Relaxed structures from a DFT study of one Ta atom on free-standing monolayer 1H-MoS2 with two neighbouring empty S columns

They can include metastable forms and reference structures, such as a clean host or a free molecule. Learned potentials proposed many of the starting structures, and made any amorphous part.

A slab (Mo27S50Ta, net moment 3 μB), relaxed in r2SCAN+rVV10:
78
Lattice="14.2758 8.2421 0 -14.2758 8.2421 0 0 0 17" pbc="T T F"
S -2.266 15.127 6.821
S -2.338 4.135 6.902
S 0.75 4.118 6.884
S -0.789 6.886 6.943
S -12.044 9.478 6.944
S -2.382 9.621 6.947
S 0.822 9.607 6.948
S -0.729 12.379 6.906
S -5.554 4.094 6.992
S 3.96 4.052 6.997
S -10.451 6.879 7.008
S -7.195 6.864 7.002
S -3.992 6.872 6.963
S 2.411 6.854 6.962
S 5.598 6.853 7.007
S 8.817 6.89 7.014
S -8.796 9.606 7.021
S -5.585 9.615 6.992
S 3.999 9.612 6.985
S 7.194 9.608 7.013
S 10.425 9.606 6.965
S -7.128 12.356 7.006
S -3.946 12.36 6.956
S 2.348 12.407 6.952
S 5.536 12.361 7.004
Mo -0.501 15.697 8.267
Mo 0.698 2.274 8.425
Mo -2.279 2.312 8.481
Mo -3.954 5.03 8.503
Mo -0.792 5.033 8.475
Mo 2.368 5.005 8.499
Mo -12.125 7.716 8.526
Mo -5.577 7.778 8.538
Mo -2.383 7.79 8.503
Mo 0.808 7.777 8.502
Mo 3.987 7.774 8.538
Mo 10.491 7.803 8.521
Mo -3.956 10.536 8.52
Mo -0.769 10.527 8.492
Mo 2.382 10.534 8.515
Mo -5.499 13.282 8.54
Mo -2.299 13.286 8.457
Mo 3.909 13.288 8.541
Mo 0.761 13.36 8.469
Mo 3.858 2.23 8.558
Mo -7.15 5.027 8.551
Mo 5.554 5.012 8.555
Mo -8.8 7.78 8.56
Mo 7.204 7.778 8.562
Mo -7.168 10.524 8.56
Mo 5.576 10.524 8.556
Mo 8.805 10.51 8.555
S 0.752 4.045 10.022
S -2.34 4.092 10.047
S -0.789 6.863 10.043
S -0.729 12.401 10.036
S -2.005 15.166 10.04
Ta -0.745 0.933 10.069
S -5.521 4.114 10.082
S 3.917 4.081 10.08
S 2.378 6.838 10.065
S -10.48 6.878 10.087
S -7.178 6.866 10.101
S -3.961 6.86 10.067
S 5.58 6.857 10.1
S 8.861 6.883 10.079
S -8.801 9.604 10.106
S -5.551 9.615 10.088
S -2.357 9.621 10.061
S 0.803 9.607 10.058
S 3.965 9.615 10.089
S 7.198 9.611 10.111
S 10.536 9.591 10.122
S -7.114 12.366 10.102
S -3.884 12.383 10.059
S 2.298 12.414 10.06
S 5.525 12.367 10.098
S 1.986 1.2 10.179

A slab (Mo27S50Ta, net moment 3 μB), relaxed in r2SCAN+rVV10:
78
Lattice="14.2758 8.2421 0 -14.2758 8.2421 0 0 0 17" pbc="T T F"
S 11.972 6.949 6.821
S 2.19 1.303 6.947
S -5.54 4.141 6.948
S -10.33 6.823 6.886
S 7.146 9.601 6.947
S 10.361 9.654 6.906
S 5.574 12.348 6.944
S 2.419 12.381 6.902
S 0.737 3.984 7.01
S -2.352 4.063 6.953
S 3.925 4.054 7.023
S 7.141 4.123 7.007
S -0.798 6.846 7.005
S 2.352 6.811 7.003
S 5.539 6.83 6.992
S -7.13 6.894 6.963
S -3.946 6.89 6.986
S 8.737 6.878 6.956
S -8.782 9.636 6.999
S 0.774 9.618 6.993
S 3.961 9.581 6.963
S -5.537 9.655 7.008
S -2.353 9.66 7.014
S -3.895 12.423 7.015
S -0.739 12.457 6.964
Mo 13.349 8.191 8.268
Mo -11.953 7.699 8.428
Mo 0.625 2.116 8.528
Mo -2.321 2.212 8.47
Mo -7.131 5.044 8.503
Mo -3.957 5.028 8.516
Mo -0.809 4.974 8.542
Mo 8.758 5.071 8.54
Mo -8.752 7.781 8.501
Mo -5.545 7.799 8.539
Mo 3.952 7.755 8.539
Mo 7.151 7.781 8.521
Mo 10.362 7.841 8.457
Mo 2.384 10.535 8.504
Mo 5.561 10.516 8.504
Mo 8.737 10.546 8.493
Mo 0.868 13.343 8.479
Mo 3.968 13.272 8.476
Mo -2.267 13.417 8.521
Mo 2.343 4.963 8.561
Mo 5.535 5.005 8.561
Mo -2.368 7.8 8.557
Mo 0.784 7.769 8.552
Mo -10.411 10.458 8.56
Mo -7.154 10.536 8.556
Mo -3.933 10.582 8.563
Mo -0.766 10.603 8.556
S -10.391 6.86 10.024
S 12.136 7.156 10.041
S 10.379 9.643 10.037
S 2.38 12.402 10.047
S 5.554 12.36 10.044
S -2.371 4.016 10.061
S 0.721 3.961 10.088
S -5.55 4.125 10.059
S 3.922 4.051 10.107
S 7.158 4.131 10.103
S -0.798 6.834 10.099
S 2.363 6.825 10.102
S -7.16 6.873 10.066
S -3.962 6.859 10.09
S 5.556 6.86 10.089
S 8.787 6.92 10.059
S -8.777 9.585 10.081
S -5.542 9.637 10.101
S 0.808 9.636 10.083
S 3.966 9.614 10.068
S 7.159 9.623 10.061
S -2.348 9.662 10.111
S -3.878 12.466 10.079
S -0.695 12.564 10.123
Ta 0.439 15.355 10.069
S -12.237 9.355 10.179

A slab (Mo27S50Ta, net moment 3 μB), relaxed in r2SCAN+rVV10:
78
Lattice="14.2758 8.2421 0 -14.2758 8.2421 0 0 0 17" pbc="T T F"
S 2.466 12.371 6.74
S 0.704 4.019 6.792
S -5.535 4.142 6.815
S -2.339 4.107 6.792
S 3.957 4.067 6.79
S 2.38 6.819 6.807
S -10.439 6.859 6.821
S -7.169 6.903 6.829
S -3.962 6.894 6.826
S -0.796 6.871 6.825
S 5.594 6.852 6.807
S 8.834 6.914 6.829
S 12.15 7.014 6.838
S -8.773 9.633 6.805
S -2.35 9.647 6.843
S 0.797 9.612 6.815
S 4.001 9.591 6.794
S 7.194 9.619 6.804
S -5.531 9.654 6.838
S 10.44 9.668 6.804
S -7.093 12.38 6.83
S -0.756 12.408 6.813
S 5.574 12.371 6.812
S -3.864 12.438 6.86
S 2.092 1.236 6.968
Mo -2.247 2.316 8.345
Mo 3.895 2.25 8.319
Mo 2.365 4.959 8.346
Mo 2.412 10.519 8.339
Mo 0.872 13.236 8.312
Mo 0.473 2.24 8.376
Mo -3.954 5.049 8.368
Mo -0.792 5.028 8.379
Mo 5.562 5.02 8.364
Mo -7.132 5.054 8.367
Mo 8.792 5.08 8.384
Mo -12.049 7.595 8.434
Mo -8.797 7.804 8.368
Mo -5.556 7.81 8.382
Mo -2.369 7.801 8.389
Mo 0.806 7.767 8.365
Mo 3.988 7.756 8.352
Mo 7.194 7.792 8.363
Mo 10.447 7.869 8.37
Mo 13.536 8.11 8.396
Mo -7.145 10.545 8.379
Mo 5.588 10.522 8.354
Mo -3.927 10.579 8.396
Mo -0.751 10.552 8.394
Mo 8.776 10.554 8.367
Mo 3.968 13.275 8.365
Mo -2.252 13.361 8.419
S 0.764 4 9.922
S 3.936 4.044 9.882
S -5.539 4.141 9.919
S -2.348 4.081 9.92
S 7.166 4.144 9.92
S 2.396 6.808 9.898
S -7.176 6.899 9.918
S -3.967 6.878 9.934
S -0.777 6.867 9.934
S 5.582 6.858 9.906
S 8.817 6.93 9.912
S -8.807 9.627 9.896
S -5.547 9.647 9.934
S -2.349 9.638 9.946
S 0.84 9.599 9.913
S 3.993 9.595 9.901
S 7.185 9.622 9.915
S 10.434 9.68 9.918
S -3.891 12.431 9.942
S 2.393 12.362 9.911
S 5.57 12.356 9.913
S -10.413 6.879 9.955
S 12.081 7.034 10.031
S -0.698 12.442 10.006
Ta 0.212 14.883 10.155
S 1.037 0.652 10.26

A slab (Mo27S50Ta, net moment 3 μB), relaxed in r2SCAN+rVV10:
78
Lattice="14.2758 8.2421 0 -14.2758 8.2421 0 0 0 17" pbc="T T F"
S -2.329 4.207 6.803
S -3.969 6.915 6.843
S 12.138 7.014 6.806
S -5.555 9.648 6.844
S -2.337 9.665 6.839
S 2.455 12.336 6.847
S -0.62 12.44 6.835
S 0.695 4.037 6.881
S 3.908 4.002 6.86
S -5.532 4.112 6.871
S -10.419 6.78 6.874
S 2.399 6.802 6.877
S 5.606 6.825 6.872
S -7.177 6.868 6.864
S -0.778 6.898 6.863
S 8.857 6.904 6.883
S -8.833 9.578 6.852
S 0.84 9.602 6.86
S 4.025 9.562 6.869
S 7.222 9.597 6.886
S 10.42 9.659 6.884
S 5.603 12.307 6.874
S -7.107 12.361 6.857
S -3.84 12.43 6.854
S -12.508 9.196 7.099
Ta -0.371 16.09 8.258
Mo -2.343 2.443 8.422
Mo -7.122 5.026 8.425
Mo 2.345 4.952 8.425
Mo 5.551 4.977 8.407
Mo -3.961 5.083 8.399
Mo -0.809 5.079 8.438
Mo 4.008 7.73 8.422
Mo -8.795 7.763 8.413
Mo -5.565 7.813 8.398
Mo -2.371 7.835 8.401
Mo 0.818 7.775 8.416
Mo 7.221 7.757 8.428
Mo 10.467 7.844 8.442
Mo -10.469 10.413 8.359
Mo -7.17 10.524 8.394
Mo 2.435 10.481 8.42
Mo 5.613 10.481 8.438
Mo -3.924 10.577 8.389
Mo -0.729 10.563 8.401
Mo -5.467 13.299 8.401
Mo 0.997 13.312 8.413
Mo -2.174 13.361 8.374
Mo 0.445 2.368 8.541
Mo -12.019 7.289 8.526
Mo 8.793 10.543 8.451
Mo 4.029 13.199 8.45
S 3.912 3.978 9.919
S -8.854 9.605 9.915
S -5.552 9.654 9.938
S -7.101 12.35 9.941
S -3.829 12.425 9.919
S -5.523 4.152 9.975
S -2.391 4.189 9.997
S 2.4 6.81 9.966
S 5.6 6.805 9.965
S -7.161 6.893 9.956
S -3.972 6.921 9.953
S -0.795 6.927 9.973
S 8.845 6.869 9.964
S 0.826 9.606 9.965
S 4.011 9.556 9.983
S 7.208 9.581 9.992
S -2.348 9.672 9.951
S 2.43 12.326 10.002
S 5.62 12.306 10.002
S -0.64 12.439 9.956
S -2.116 15.195 9.985
Mo -1.301 0.947 10.118
S 0.731 4.109 10.067
S -10.341 6.771 10.073
S 10.448 9.618 10.08
S -13.201 8.83 10.197

A slab (Mo27S50Ta, net moment 3 μB), relaxed in r2SCAN+rVV10:
78
Lattice="14.2758 8.2421 0 -14.2758 8.2421 0 0 0 17" pbc="T T F"
S -2.361 15.115 6.788
S 0.731 4.093 6.917
S -0.708 12.417 6.934
S 3.937 4.025 6.995
S -5.547 4.102 7.005
S -2.332 4.053 6.975
S -3.98 6.845 7
S 2.382 6.839 6.972
S 5.562 6.831 6.995
S -10.445 6.859 7.024
S -7.189 6.859 7.024
S -0.806 6.863 6.975
S 8.754 6.861 6.979
S -12.103 9.425 6.989
S -8.805 9.584 7.032
S -5.576 9.6 7.012
S -2.378 9.62 6.978
S 0.803 9.605 6.968
S 3.98 9.603 6.986
S 7.177 9.602 7
S 10.424 9.624 6.978
S -7.14 12.329 7.003
S -3.927 12.359 6.977
S 2.357 12.404 6.961
S 5.544 12.353 7.01
Ta -0.629 15.973 8.196
Mo -2.216 2.214 8.534
Mo 0.661 2.251 8.46
Mo -3.946 4.995 8.544
Mo -0.796 5.012 8.521
Mo 2.357 4.985 8.51
Mo 5.535 4.99 8.548
Mo -2.382 7.782 8.537
Mo 0.793 7.769 8.523
Mo 3.967 7.76 8.536
Mo 7.169 7.761 8.542
Mo 10.402 7.799 8.487
Mo -3.954 10.537 8.541
Mo -0.766 10.548 8.515
Mo 2.375 10.529 8.528
Mo -5.518 13.273 8.533
Mo -2.275 13.32 8.468
Mo 0.838 13.394 8.481
Mo -7.146 5.018 8.567
Mo -12.098 7.615 8.572
Mo -8.803 7.764 8.582
Mo -5.572 7.765 8.564
Mo -10.433 10.452 8.56
Mo -7.173 10.507 8.569
Mo 5.566 10.51 8.551
Mo 8.785 10.51 8.55
Mo 3.924 13.272 8.557
S 0.755 4.034 10.05
S -0.707 12.451 10.039
S -2.081 15.272 10.007
S -2.323 4.027 10.088
S -5.528 4.093 10.104
S 3.91 4.06 10.083
S -10.454 6.839 10.136
S -3.957 6.841 10.098
S 2.369 6.825 10.075
S 5.559 6.839 10.09
S -7.176 6.855 10.122
S -0.793 6.855 10.079
S 8.81 6.872 10.065
S -8.813 9.598 10.114
S -5.553 9.612 10.106
S -2.355 9.633 10.084
S 0.795 9.609 10.074
S 3.959 9.6 10.091
S 7.181 9.591 10.099
S 10.468 9.578 10.095
S 5.535 12.341 10.109
S -7.127 12.355 10.099
S -3.878 12.408 10.056
S 2.308 12.407 10.08
Mo -0.52 0.886 10.212
S 2.002 1.157 10.201

A slab (Mo27S50Ta, net moment 3 μB), relaxed in r2SCAN+rVV10:
78
Lattice="14.2758 8.2421 0 -14.2758 8.2421 0 0 0 17" pbc="T T F"
S 11.884 6.867 6.827
S -13.148 8.835 6.775
S -5.554 4.13 7.041
S -2.327 4.181 6.958
S -3.963 6.907 7.027
S -2.332 9.631 7.028
S 10.33 9.621 6.989
S -3.901 12.37 7.023
S -0.651 12.417 7.003
S 2.397 12.401 7.047
S 0.801 3.951 7.127
S 3.938 4.027 7.121
S 2.404 6.792 7.092
S 5.571 6.839 7.078
S -10.418 6.891 7.094
S -7.183 6.894 7.072
S -0.75 6.851 7.056
S 8.765 6.878 7.051
S -8.797 9.611 7.111
S -5.548 9.631 7.05
S 0.839 9.588 7.053
S 3.985 9.59 7.067
S 7.157 9.608 7.058
S -7.117 12.359 7.067
S 5.56 12.353 7.058
Ta -0.494 15.921 8.021
Mo -2.423 2.368 8.519
Mo -2.242 13.323 8.513
Mo -7.136 5.04 8.609
Mo -0.777 5.003 8.602
Mo 5.567 5.007 8.632
Mo -3.952 5.065 8.56
Mo -5.551 7.8 8.601
Mo -2.355 7.795 8.587
Mo 0.821 7.761 8.621
Mo 3.986 7.756 8.632
Mo 7.18 7.777 8.614
Mo 10.404 7.813 8.568
Mo -7.128 10.529 8.619
Mo -3.919 10.548 8.583
Mo -0.734 10.55 8.58
Mo 2.401 10.527 8.612
Mo 5.573 10.519 8.618
Mo 8.757 10.533 8.596
Mo -5.488 13.29 8.593
Mo 3.977 13.274 8.619
Mo 0.898 13.393 8.575
Mo 0.741 2.133 8.727
Mo 2.382 4.955 8.66
Mo -12.045 7.532 8.653
Mo -8.773 7.795 8.651
Mo -10.338 10.479 8.703
Mo -1.1 0.887 9.936
S -5.52 4.136 10.137
S -2.376 4.113 10.127
S -3.95 6.881 10.138
S 8.819 6.882 10.134
S -2.33 9.641 10.137
S -3.842 12.41 10.105
S -0.68 12.453 10.109
S -2.181 15.18 10.097
S 0.742 4.026 10.225
S 3.984 4.066 10.222
S -10.391 6.822 10.223
S 2.391 6.828 10.189
S -7.142 6.876 10.168
S -0.784 6.854 10.151
S 5.592 6.85 10.178
S -12.006 9.424 10.17
S -8.721 9.617 10.214
S -5.512 9.635 10.153
S 0.813 9.615 10.156
S 3.98 9.606 10.176
S 7.184 9.614 10.166
S 10.423 9.607 10.17
S -7.079 12.366 10.162
S 2.361 12.41 10.17
S 5.572 12.353 10.172

A slab (Mo27S50Ta, net moment 3 μB), relaxed in r2SCAN+rVV10:
78
Lattice="14.2758 8.2421 0 -14.2758 8.2421 0 0 0 17" pbc="T T F"
S 11.966 6.907 6.817
S 1.836 1.058 6.958
S 3.882 4.008 7.027
S -5.535 4.125 6.995
S -2.345 4.109 6.975
S 0.703 4.076 6.96
S -10.393 6.811 6.96
S 2.37 6.824 7.006
S 5.561 6.83 7.005
S -7.179 6.88 7.006
S -3.975 6.889 6.999
S -0.807 6.903 6.995
S 8.802 6.897 7.004
S -8.862 9.598 7.027
S -5.579 9.641 7.006
S 0.806 9.626 6.995
S 3.98 9.595 6.999
S 7.192 9.599 6.991
S -2.366 9.669 6.991
S 10.461 9.663 6.998
S 5.576 12.332 6.995
S -7.145 12.357 7.004
S -3.9 12.414 7.004
S 2.388 12.396 6.975
S -0.676 12.468 6.998
Ta -0.289 16.314 7.404
Mo -2.179 2.357 8.536
Mo -3.953 5.042 8.549
Mo -2.385 7.828 8.548
Mo 7.183 7.771 8.545
Mo 10.452 7.838 8.527
Mo 2.391 10.537 8.548
Mo 5.588 10.502 8.548
Mo 8.788 10.537 8.542
Mo -3.953 10.575 8.545
Mo -0.756 10.582 8.542
Mo -5.513 13.299 8.543
Mo -2.26 13.372 8.527
Mo 0.953 13.416 8.536
Mo 3.77 2.175 8.557
Mo 0.477 2.386 8.585
Mo -7.133 5.031 8.551
Mo 2.321 4.971 8.559
Mo 5.517 4.987 8.551
Mo -0.815 5.062 8.554
Mo -11.969 7.46 8.585
Mo -8.809 7.764 8.559
Mo -5.574 7.8 8.551
Mo 0.792 7.789 8.551
Mo 3.969 7.755 8.551
Mo -7.197 10.524 8.551
Mo 3.978 13.245 8.554
Mo 14.058 8.116 9.696
S 3.888 4.01 10.085
S -5.531 4.117 10.099
S -2.349 4.097 10.12
S 7.139 4.12 10.094
S 2.37 6.833 10.101
S 5.567 6.833 10.094
S -7.172 6.876 10.102
S -3.973 6.887 10.1
S -0.809 6.908 10.107
S 8.822 6.904 10.074
S -8.858 9.602 10.085
S -5.573 9.644 10.094
S 0.802 9.633 10.099
S 3.98 9.598 10.1
S 7.198 9.598 10.099
S -2.363 9.675 10.099
S 10.47 9.656 10.07
S 5.579 12.327 10.107
S -3.884 12.428 10.074
S 2.375 12.399 10.12
S -0.677 12.479 10.07
S 0.698 4.098 10.174
S -10.376 6.795 10.174
S 12.027 6.942 10.183
S -12.387 9.331 10.153

A slab (Mo27S50Ta, net moment 5 μB), relaxed in r2SCAN+rVV10:
78
Lattice="14.2758 8.2421 0 -14.2758 8.2421 0 0 0 17" pbc="T T F"
S 11.966 6.945 6.821
S 2.185 1.299 6.944
S -5.546 4.137 6.947
S -10.335 6.82 6.884
S 7.14 9.597 6.946
S 10.355 9.65 6.905
S 5.568 12.344 6.942
S 2.412 12.378 6.9
S 0.731 3.98 7.007
S 3.92 4.05 7.02
S -2.358 4.058 6.952
S 7.135 4.119 7.005
S -0.804 6.842 7.004
S 2.346 6.807 7
S 5.533 6.826 6.99
S -7.136 6.889 6.961
S -3.953 6.886 6.984
S 8.731 6.874 6.955
S -8.787 9.632 6.997
S -5.543 9.65 7.006
S 0.767 9.614 6.991
S 3.955 9.577 6.961
S -2.359 9.655 7.012
S -3.901 12.419 7.013
S -0.745 12.453 6.963
Mo 13.341 8.188 8.267
Mo -11.959 7.695 8.426
Mo 0.618 2.112 8.525
Mo -2.326 2.208 8.469
Mo -7.137 5.04 8.502
Mo -3.963 5.024 8.515
Mo -0.814 4.969 8.54
Mo 8.752 5.067 8.539
Mo -8.758 7.777 8.499
Mo -5.551 7.795 8.537
Mo 0.778 7.765 8.55
Mo 3.946 7.752 8.536
Mo 7.145 7.777 8.519
Mo 10.355 7.837 8.456
Mo 2.378 10.531 8.502
Mo 5.555 10.512 8.502
Mo 8.731 10.542 8.492
Mo 0.862 13.34 8.478
Mo 3.962 13.268 8.474
Mo -2.274 13.412 8.52
Mo 2.337 4.959 8.558
Mo 5.529 5.001 8.559
Mo -2.374 7.796 8.555
Mo -10.416 10.454 8.557
Mo -7.16 10.532 8.555
Mo -3.939 10.578 8.561
Mo -0.772 10.599 8.554
S -10.397 6.856 10.022
S 12.13 7.149 10.041
S 10.374 9.639 10.036
S 2.373 12.398 10.045
S 5.548 12.356 10.043
S -2.376 4.012 10.059
S 0.716 3.956 10.086
S 3.916 4.046 10.105
S -5.555 4.12 10.058
S -0.803 6.83 10.097
S 2.357 6.821 10.099
S -7.166 6.869 10.065
S -3.967 6.855 10.089
S 5.55 6.856 10.087
S 8.781 6.915 10.058
S -8.784 9.581 10.079
S -5.548 9.633 10.099
S 0.802 9.632 10.081
S 3.96 9.61 10.066
S 7.152 9.619 10.06
S -2.354 9.657 10.11
S -7.125 12.369 10.101
S -3.885 12.461 10.078
S -0.702 12.559 10.121
Ta 0.433 15.353 10.069
S -12.247 9.347 10.179

A slab (Mo27S50Ta, net moment 3 μB), relaxed in r2SCAN+rVV10:
78
Lattice="14.2758 8.2421 0 -14.2758 8.2421 0 0 0 17" pbc="T T F"
S -2.335 4.153 6.877
S -3.976 6.884 6.944
S -2.362 9.629 6.946
S -0.688 12.412 6.927
S 2.371 12.399 6.937
S -2.275 15.167 6.853
S 0.734 3.981 6.991
S 3.926 4.035 7.003
S -5.557 4.096 6.96
S 2.385 6.8 6.982
S 5.571 6.831 7
S -10.42 6.854 6.981
S -7.177 6.862 6.972
S -0.778 6.857 6.956
S 8.792 6.881 7.002
S -12.121 9.428 7.001
S -8.793 9.591 6.998
S -5.567 9.623 6.971
S 0.818 9.592 6.955
S 3.982 9.584 6.978
S 7.171 9.593 6.99
S 10.379 9.605 6.951
S 5.546 12.339 6.978
S -7.13 12.354 6.993
S -3.913 12.379 6.962
Ta -0.527 15.881 8.311
Mo -2.332 2.346 8.454
Mo -7.142 5.023 8.522
Mo -3.96 5.039 8.481
Mo -0.803 5.009 8.504
Mo 2.344 4.956 8.539
Mo 5.54 4.991 8.548
Mo -12.039 7.607 8.545
Mo 3.97 7.747 8.539
Mo -8.775 7.762 8.539
Mo -5.565 7.781 8.514
Mo -2.373 7.79 8.5
Mo 0.804 7.759 8.516
Mo 7.179 7.766 8.548
Mo 10.429 7.81 8.53
Mo -10.412 10.442 8.549
Mo -7.161 10.516 8.536
Mo -3.943 10.541 8.511
Mo -0.755 10.541 8.497
Mo 2.383 10.524 8.511
Mo 5.568 10.507 8.537
Mo 8.773 10.519 8.531
Mo -5.501 13.283 8.532
Mo -2.258 13.31 8.47
Mo 3.94 13.267 8.526
Mo 0.853 13.384 8.474
Mo 0.625 2.144 8.573
S -2.375 4.102 10.044
S -3.869 12.39 10.048
S -0.691 12.431 10.036
Mo -1.167 0.957 10.147
S 0.716 3.998 10.092
S 3.92 4.042 10.089
S -5.53 4.123 10.059
S -10.409 6.832 10.105
S 2.367 6.813 10.082
S 5.566 6.836 10.094
S -7.157 6.859 10.076
S -3.962 6.865 10.052
S -0.796 6.857 10.058
S 8.815 6.874 10.08
S -12.119 9.426 10.132
S -8.781 9.588 10.086
S -5.544 9.615 10.068
S -2.35 9.628 10.056
S 0.805 9.604 10.06
S 3.962 9.599 10.081
S 7.179 9.605 10.092
S 10.475 9.618 10.122
S -7.115 12.35 10.086
S 5.548 12.348 10.08
S 2.33 12.407 10.063
S -2.118 15.184 10.072

A slab (Mo27S50Ta, net moment 3 μB), relaxed in r2SCAN+rVV10:
78
Lattice="14.2758 8.2421 0 -14.2758 8.2421 0 0 0 17" pbc="T T F"
S 0.747 4.184 6.82
S -11.976 9.463 6.812
S -2.322 4.117 6.933
S 3.969 4.116 6.883
S 7.161 4.16 6.939
S 8.745 6.908 6.948
S 11.987 6.959 6.909
S -8.722 9.644 6.882
S 10.365 9.641 6.908
S -5.531 4.16 6.97
S -10.388 6.854 6.978
S -7.117 6.891 6.957
S -3.921 6.895 6.976
S -0.772 6.905 6.99
S 2.386 6.896 6.975
S 5.549 6.905 6.963
S -5.509 9.655 6.96
S -2.325 9.681 7.003
S 0.82 9.679 7.024
S 3.957 9.677 7.019
S 7.141 9.661 6.977
S -3.897 12.425 6.978
S 5.531 12.409 7.022
S -0.685 12.515 7.042
S 2.35 12.494 7.07
Mo 0.718 2.245 8.193
Mo 3.9 2.255 8.374
Mo -0.649 16.07 8.392
Mo -2.287 2.26 8.462
Mo -3.921 5.042 8.518
Mo -0.761 5.011 8.496
Mo 2.374 4.98 8.453
Mo 5.547 5.038 8.485
Mo -7.12 5.076 8.536
Mo 8.753 5.08 8.503
Mo -11.893 7.835 8.517
Mo -8.736 7.83 8.477
Mo -5.527 7.817 8.515
Mo -2.349 7.819 8.544
Mo 0.81 7.805 8.549
Mo 3.969 7.801 8.54
Mo 7.155 7.812 8.513
Mo 10.361 7.856 8.473
Mo -7.139 10.564 8.479
Mo -3.934 10.589 8.532
Mo 8.766 10.564 8.506
Mo -2.311 13.381 8.533
Mo -0.753 10.61 8.575
Mo 2.384 10.597 8.595
Mo 5.567 10.57 8.561
Mo 3.96 13.348 8.604
Mo 0.831 13.463 8.641
S 0.799 3.833 9.977
S 3.918 4.029 9.983
S 7.143 4.145 10.04
S 8.774 6.917 10.042
S 12.04 7.08 10.013
S -8.808 9.664 9.983
S 10.413 9.653 10.045
S -2.299 4.038 10.065
S -5.513 4.144 10.07
S -0.766 6.843 10.08
S 2.387 6.801 10.059
S -7.139 6.933 10.058
S -3.942 6.882 10.078
S 5.565 6.86 10.064
S -10.317 7.03 10.097
S 0.806 9.641 10.125
S 3.982 9.633 10.115
S 7.186 9.638 10.079
S -5.555 9.662 10.058
S -2.36 9.665 10.101
S -3.927 12.443 10.072
S 5.584 12.411 10.121
S -0.753 12.471 10.132
Ta -0.455 1.313 10.162
S 2.369 12.453 10.173
S 0.817 15.434 10.188

A slab (Mo27S50Ta, net moment 3 μB), relaxed in r2SCAN+rVV10:
78
Lattice="14.2758 8.2421 0 -14.2758 8.2421 0 0 0 17" pbc="T T F"
S -12.02 9.506 6.741
S 0.759 4.141 6.911
S 3.952 4.144 6.941
S -10.299 6.853 6.927
S -8.674 9.623 6.902
S -2.33 4.044 7.036
S -5.52 4.147 7.034
S 7.179 4.176 7.004
S -7.073 6.879 6.986
S -3.899 6.885 7.045
S 2.372 6.894 7.048
S 5.552 6.901 7.035
S 8.775 6.918 7.038
S 10.393 9.645 7.015
S -5.475 9.668 7.023
S 7.144 9.653 7.045
S -0.774 6.861 7.079
S 12.135 7.047 7.103
S -2.312 9.683 7.095
S 0.802 9.677 7.11
S 3.944 9.673 7.081
S 5.539 12.396 7.055
S -3.852 12.466 7.09
S 2.317 12.504 7.126
S -0.694 12.538 7.155
Mo 0.646 2.119 8.248
Mo -12.003 7.762 8.363
Mo -10.374 10.474 8.389
Mo 2.369 4.977 8.524
Mo 5.541 5.026 8.546
Mo -8.698 7.829 8.481
Mo -7.129 10.566 8.521
Mo -2.295 2.188 8.573
Mo -0.761 4.95 8.58
Mo -3.926 5.034 8.593
Mo -7.119 5.073 8.578
Mo 8.761 5.09 8.59
Mo -5.513 7.815 8.568
Mo -2.342 7.805 8.628
Mo 0.806 7.791 8.63
Mo 3.963 7.798 8.606
Mo 7.155 7.812 8.59
Mo 10.374 7.851 8.598
Mo -3.919 10.599 8.617
Mo 5.559 10.57 8.615
Mo 8.753 10.564 8.588
Mo 3.959 13.363 8.605
Mo 13.427 8.121 8.728
Mo -0.753 10.617 8.675
Mo 2.379 10.603 8.66
Mo -2.284 13.419 8.681
Mo 0.829 13.481 8.731
S 0.843 3.756 10.038
S -10.386 7.089 10.018
S -8.798 9.642 10.012
S -2.321 4.011 10.129
S 3.905 3.986 10.051
S 7.137 4.132 10.1
S -5.533 4.152 10.138
S 2.386 6.796 10.133
S 5.556 6.848 10.128
S -7.143 6.931 10.093
S -3.947 6.877 10.15
S 8.752 6.918 10.141
S -5.559 9.66 10.115
S 10.388 9.664 10.146
Ta 1.947 1.321 10.178
S -0.765 6.805 10.156
S 0.813 9.638 10.204
S 3.979 9.638 10.176
S 7.165 9.645 10.15
S -2.358 9.657 10.188
S -3.93 12.446 10.174
S 5.563 12.434 10.152
S -0.739 12.486 10.249
S 2.389 12.473 10.217
S 11.956 7.086 10.252
S 0.801 15.553 10.259
